Relaxed crystal structures

YCl3 (C2/m), relaxed in PBE:
{"group": "C2/m", "cell": {"a": 6.988, "b": 12.095, "c": 7.201, "beta": 108.43}, "sites": [["Y", "4g", 0, 0.1666, 0], ["Cl", "4i", 0.1956, 0, 0.2196], ["Cl", "8j", 0.2412, 0.1874, 0.7812]]}

Cs2KYCl6 (Fm-3m), relaxed in PBE:
{"group": "Fm-3m", "cell": {"a": 11.337}, "sites": [["Cs", "8c", 0.25, 0.25, 0.25], ["K", "4b", 0.5, 0.5, 0.5], ["Y", "4a", 0, 0, 0], ["Cl", "24e", 0.2328, 0, 0]]}

Na3YCl6 (P21/c), relaxed in PBE:
{"group": "P2_1/n", "cell": {"a": 6.948, "b": 7.316, "c": 10.356, "beta": 90.98}, "sites": [["Y", "2a", 0, 0, 0], ["Na", "2d", 0, 0, 0.5], ["Na", "4e", 0.5217, 0.9303, 0.231], ["Cl", "4e", 0.1387, 0.0735, 0.2355], ["Cl", "4e", 0.6857, 0.1806, 0.0578], ["Cl", "4e", 0.1719, 0.2995, 0.9131]]}

CsCaYCl6 (F-43m), relaxed in PBE:
{"group": "F-43m", "cell": {"a": 10.784}, "sites": [["Cs", "4c", 0.25, 0.25, 0.25], ["Ca", "4b", 0.5, 0.5, 0.5], ["Y", "4a", 0, 0, 0], ["Cl", "24f", 0.2453, 0, 0]]}

CsCaYCl6 (P312), relaxed in PBE:
{"group": "P312", "cell": {"a": 7.15, "c": 7.645}, "sites": [["Cs", "1a", 0, 0, 0], ["Ca", "1d", "1/3", "2/3", 0.5], ["Y", "1f", "2/3", "1/3", 0.5], ["Cl", "6l", 0.3854, 0.0104, 0.3]]}

CsSrYCl6 (P312), relaxed in PBE:
{"group": "P312", "cell": {"a": 7.394, "c": 7.513}, "sites": [["Cs", "1a", 0, 0, 0], ["Sr", "1d", "1/3", "2/3", 0.5], ["Y", "1f", "2/3", "1/3", 0.5], ["Cl", "6l", 0.3894, 0.025, 0.2958]]}

KBaYCl6 (P-31c), relaxed in PBE:
{"group": "P-31c", "cell": {"a": 7.511, "c": 12.807}, "sites": [["Ba", "2b", 0, 0, 0], ["K", "2c", "1/3", "2/3", 0.25], ["Y", "2d", "2/3", "1/3", 0.25], ["Cl", "12i", 0.3703, 0.0488, 0.1315]]}

CsCaYCl6 (P-31c), relaxed in PBE:
{"group": "P-31c", "cell": {"a": 7.15, "c": 15.285}, "sites": [["Cs", "2b", 0, 0, 0], ["Ca", "2c", "1/3", "2/3", 0.25], ["Y", "2d", "2/3", "1/3", 0.25], ["Cl", "12i", 0.3854, 0.0105, 0.15]]}

LuYCl6 (C2), relaxed in PBE:
{"group": "C2", "cell": {"a": 6.898, "b": 11.943, "c": 7.198, "beta": 108.2}, "sites": [["Y", "2a", 0, 0.1667, 0], ["Lu", "2a", 0, 0.8336, 0], ["Cl", "4c", 0.1972, 0.9975, 0.2178], ["Cl", "4c", 0.2467, 0.188, 0.7828], ["Cl", "4c", 0.2387, 0.8149, 0.7829]]}
